Relaxed structures: I-42d AgAlS2(110) on Cmcm Ta3N5(001)

2 cells of AgAlS2(110) on 4 of Ta3N5(001), with [1-10] along [100]; the film is strained by −0.4% and −4.0% in the plane and +2.0% along its normal. The learned potential PET-MAD placed the film on the substrate, for up to three pairs of terminations. DFT then relaxed up to 6 Å on each side of the interface, with the rest of the substrate held and the rest of the film rigid, and the same atoms of each slab alone.

The interface (18 Ag, 18 Al, 100 N, 36 S and 60 Ta atoms), relaxed in r2SCAN+rVV10:
232
Lattice="-7.7481 0 0 0 -10.2404 0 0 0 57.6" pbc="T T F"
N -5.814 -8.221 7.249
N -1.94 -8.221 7.249
N -3.877 -3.101 7.249
N -0.003 -3.101 7.249
Ta -3.877 -8.779 7.515
Ta -0.003 -8.779 7.515
Ta -5.814 -3.659 7.515
Ta -1.94 -3.659 7.515
N -5.813 -5.424 7.972
N -1.939 -5.424 7.972
N -3.876 -0.303 7.972
N -0.002 -0.303 7.972
Ta -5.812 -7 9.075
Ta -1.938 -7 9.075
Ta -3.875 -1.879 9.075
Ta -0.001 -1.879 9.075
N -3.875 -7.733 9.184
N -0.001 -7.733 9.184
N -5.812 -2.613 9.184
N -1.938 -2.613 9.184
N -5.809 -5.583 10.582
N -1.935 -5.583 10.582
N -7.746 -0.463 10.582
N -3.873 -0.463 10.582
N -5.812 -8.254 10.986
N -1.938 -8.254 10.986
N -3.875 -3.133 10.986
N -0.001 -3.133 10.986
Ta -7.745 -8.86 11.184
Ta -3.872 -8.86 11.184
Ta -5.809 -3.74 11.184
Ta -1.935 -3.74 11.184
Ta -5.811 -6.489 12.396
Ta -1.937 -6.489 12.396
Ta -3.874 -1.369 12.396
Ta 0 -1.369 12.396
N -3.874 -7.083 12.536
N 0 -7.083 12.536
N -5.811 -1.963 12.536
N -1.937 -1.963 12.536
N -3.874 -9.759 13.004
N 0 -9.759 13.004
N -5.811 -4.639 13.004
N -1.937 -4.639 13.004
Ta -3.874 -8.224 14.348
Ta 0 -8.224 14.348
N -5.811 -7.547 14.348
N -1.937 -7.547 14.348
Ta -5.811 -3.104 14.348
Ta -1.937 -3.104 14.348
N -3.874 -2.426 14.348
N 0 -2.426 14.348
N -3.874 -9.759 15.691
N 0 -9.759 15.691
N -5.811 -4.639 15.691
N -1.937 -4.639 15.691
N -3.874 -7.083 16.159
N 0 -7.083 16.159
N -5.811 -1.963 16.159
N -1.937 -1.963 16.159
Ta -5.811 -6.489 16.299
Ta -1.937 -6.489 16.299
Ta -3.874 -1.369 16.299
Ta 0 -1.369 16.299
Ta -3.874 -8.872 17.532
Ta 0 -8.872 17.532
Ta -5.811 -3.752 17.532
Ta -1.937 -3.752 17.532
N -5.811 -8.278 17.672
N -1.937 -8.278 17.672
N -3.874 -3.158 17.672
N 0 -3.158 17.672
N -5.811 -5.602 18.14
N -1.937 -5.602 18.14
N -3.874 -0.482 18.14
N 0 -0.482 18.14
N -3.874 -7.814 19.484
N 0 -7.814 19.484
Ta -5.811 -7.136 19.484
Ta -1.937 -7.136 19.484
N -5.811 -2.694 19.484
N -1.937 -2.694 19.484
Ta -3.874 -2.016 19.484
Ta 0 -2.016 19.484
N -5.811 -5.602 20.828
N -1.937 -5.602 20.828
N -3.874 -0.482 20.828
N 0 -0.482 20.828
N -5.811 -8.278 21.295
N -1.937 -8.278 21.295
N -3.874 -3.158 21.295
N 0 -3.158 21.295
Ta -3.874 -8.872 21.435
Ta 0 -8.872 21.435
Ta -5.811 -3.752 21.435
Ta -1.937 -3.752 21.435
Ta -5.811 -6.489 22.668
Ta -1.937 -6.489 22.668
Ta -3.874 -1.369 22.668
Ta 0 -1.369 22.668
N -3.874 -7.083 22.808
N 0 -7.083 22.808
N -5.811 -1.963 22.808
N -1.937 -1.963 22.808
N -3.874 -9.759 23.276
N 0 -9.759 23.276
N -5.811 -4.639 23.276
N -1.937 -4.639 23.276
Ta -3.874 -8.224 24.62
Ta 0 -8.224 24.62
N -5.811 -7.547 24.62
N -1.937 -7.547 24.62
Ta -5.811 -3.104 24.62
Ta -1.937 -3.104 24.62
N -3.874 -2.426 24.62
N 0 -2.426 24.62
N -3.874 -9.759 25.963
N 0 -9.759 25.963
N -5.811 -4.639 25.963
N -1.937 -4.639 25.963
N -3.874 -7.083 26.431
N 0 -7.083 26.431
N -5.811 -1.963 26.431
N -1.937 -1.963 26.431
Ta -5.811 -6.489 26.571
Ta -1.937 -6.489 26.571
Ta -3.874 -1.369 26.571
Ta 0 -1.369 26.571
Ta -3.9 -8.868 27.78
Ta -0.01 -8.849 27.785
Ta -5.79 -3.748 27.78
Ta -1.921 -3.731 27.779
N -5.836 -8.293 27.907
N -1.96 -8.25 27.942
N -3.848 -3.171 27.911
N -7.725 -3.132 27.937
N -5.833 -5.594 28.409
N -3.851 -0.477 28.41
N -1.934 -5.57 28.458
N -0.016 -0.449 28.461
N -3.914 -7.793 29.692
N -0.077 -7.797 29.729
N -5.766 -2.656 29.687
N -1.862 -2.707 29.727
Ta -5.86 -7.113 29.825
Ta -1.996 -7.095 29.778
Ta -7.691 -1.974 29.784
Ta -3.819 -2.011 29.803
N -5.786 -5.793 31.236
N -3.848 -0.646 31.205
N -5.892 -8.623 31.257
N -3.783 -3.461 31.298
Ta -3.964 -9.034 31.372
Ta -0.041 -8.985 31.436
N -1.943 -5.763 31.396
Ta -5.72 -3.925 31.358
Ta -1.887 -3.872 31.439
N -7.654 -3.312 31.42
N -7.736 -0.662 31.408
N -2.046 -8.39 31.46
Al -7.421 -1.839 32.829
Al -2.087 -6.974 32.855
Ag -3.771 -1.156 33.348
Ag -5.938 -6.093 33.469
S -4.149 -8.019 33.596
S -0.148 -7.846 33.568
S -5.612 -2.988 33.563
S -1.611 -2.701 33.67
S -2.636 -5.65 34.891
S -6.741 -0.392 34.89
Al -5.02 -9.301 35.341
Al -1.136 -4.132 35.416
Ag -0.989 -9.322 35.595
Ag -4.576 -4.359 35.647
S -3.177 -0.291 35.632
S -6.981 -5.284 35.668
S -5.194 -8.004 37.178
Ag -6.971 -1.282 37.24
Ag -3.164 -6.478 37.284
S -1.256 -2.857 37.258
Al -6.978 -6.672 37.42
Al -3.084 -1.591 37.45
S -4.922 -2.841 37.619
S -1.068 -7.918 37.658
S -6.815 -5.439 39.285
S -2.941 -0.319 39.285
Ag -5.023 -9.159 39.469
Al -1.15 -9.236 39.476
Al -5.024 -4.115 39.476
Ag -1.149 -4.039 39.469
S -3.23 -5.432 39.668
S -7.104 -0.312 39.668
S -1.291 -7.989 41.34
S -5.165 -2.869 41.34
Al -3.088 -6.676 41.535
Ag -6.956 -6.599 41.537
Al -6.962 -1.556 41.535
Ag -3.082 -1.479 41.537
S -4.876 -8 41.724
S -1.002 -2.88 41.724
S -2.941 -5.439 43.402
S -6.815 -0.319 43.402
Al -5.024 -9.236 43.593
Ag -1.149 -9.159 43.586
Al -1.15 -4.115 43.593
Ag -5.023 -4.039 43.586
S -7.104 -5.432 43.785
S -3.23 -0.312 43.785
S -5.193 -8.06 45.525
S -1.319 -2.94 45.525
Al -6.968 -6.697 45.628
Ag -3.111 -6.657 45.592
Al -3.095 -1.577 45.628
Ag -6.985 -1.537 45.592
S -1.002 -8.021 45.838
S -4.876 -2.901 45.838
S -6.877 -5.344 47.418
S -3.003 -0.224 47.418
Al -1.11 -9.288 47.71
Al -4.985 -4.168 47.71
S -3.14 -5.449 47.837
S -7.014 -0.329 47.837
Ag -4.979 -8.979 48.063
Ag -1.105 -3.859 48.063
Al -3.25 -7.171 49.248
Al -7.124 -2.051 49.248
Ag -6.853 -6.993 49.26
Ag -2.979 -1.873 49.26
S -1.312 -8.151 49.619
S -5.186 -3.031 49.619
S -4.902 -7.93 50.36
S -1.028 -2.81 50.36

The strained slab of I-42d AgAlS2(110) alone (18 Ag, 18 Al and 36 S atoms), relaxed in r2SCAN+rVV10:
72
Lattice="-7.7481 0 0 0 -10.2404 0 0 0 30.72" pbc="T T F"
S -1.269 -7.96 6.528
S -5.143 -2.84 6.528
S -4.864 -8.169 7.254
S -0.99 -3.048 7.254
Al -2.929 -7.171 7.624
Ag -7.071 -7.008 7.627
Al -6.803 -2.051 7.624
Ag -3.197 -1.888 7.627
Ag -1.186 -8.998 8.823
Ag -5.06 -3.878 8.823
S -3.035 -5.459 9.046
S -6.909 -0.339 9.046
Al -5.059 -9.301 9.172
Al -1.185 -4.181 9.172
S -7.047 -5.365 9.464
S -3.172 -0.244 9.464
S -5.165 -8.035 11.041
S -1.291 -2.915 11.041
Al -6.949 -6.715 11.262
Ag -3.046 -6.677 11.302
Ag -6.92 -1.556 11.302
Al -3.075 -1.594 11.262
S -0.968 -8.087 11.364
S -4.842 -2.967 11.364
S -6.808 -5.458 13.109
S -2.934 -0.338 13.109
Al -1.143 -9.255 13.3
Ag -5.015 -9.178 13.293
Al -5.017 -4.135 13.3
Ag -1.141 -4.058 13.293
S -3.223 -5.451 13.492
S -7.097 -0.331 13.492
S -1.284 -8.008 15.164
S -5.158 -2.888 15.164
Al -3.08 -6.695 15.359
Ag -6.949 -6.618 15.362
Al -6.955 -1.575 15.359
Ag -3.075 -1.498 15.362
S -4.869 -8.02 15.548
S -0.995 -2.899 15.548
S -2.934 -5.458 17.226
S -6.808 -0.338 17.226
Al -5.017 -9.255 17.417
Ag -1.141 -9.178 17.41
Ag -5.015 -4.058 17.41
Al -1.143 -4.135 17.417
S -7.097 -5.451 17.609
S -3.223 -0.331 17.609
S -5.186 -8.079 19.349
S -1.312 -2.959 19.349
Ag -3.104 -6.676 19.416
Ag -6.978 -1.556 19.416
Al -6.961 -6.716 19.452
Al -3.087 -1.596 19.452
S -0.995 -8.04 19.662
S -4.869 -2.92 19.662
S -6.87 -5.363 21.243
S -2.996 -0.243 21.243
Al -1.103 -9.307 21.534
Al -4.977 -4.187 21.534
S -3.133 -5.468 21.661
S -7.007 -0.348 21.661
Ag -4.972 -8.998 21.887
Ag -1.098 -3.878 21.887
Al -3.243 -7.19 23.072
Ag -6.845 -7.012 23.084
Al -7.117 -2.07 23.072
Ag -2.971 -1.892 23.084
S -1.305 -8.17 23.443
S -5.179 -3.05 23.443
S -4.895 -7.949 24.184
S -1.021 -2.829 24.184
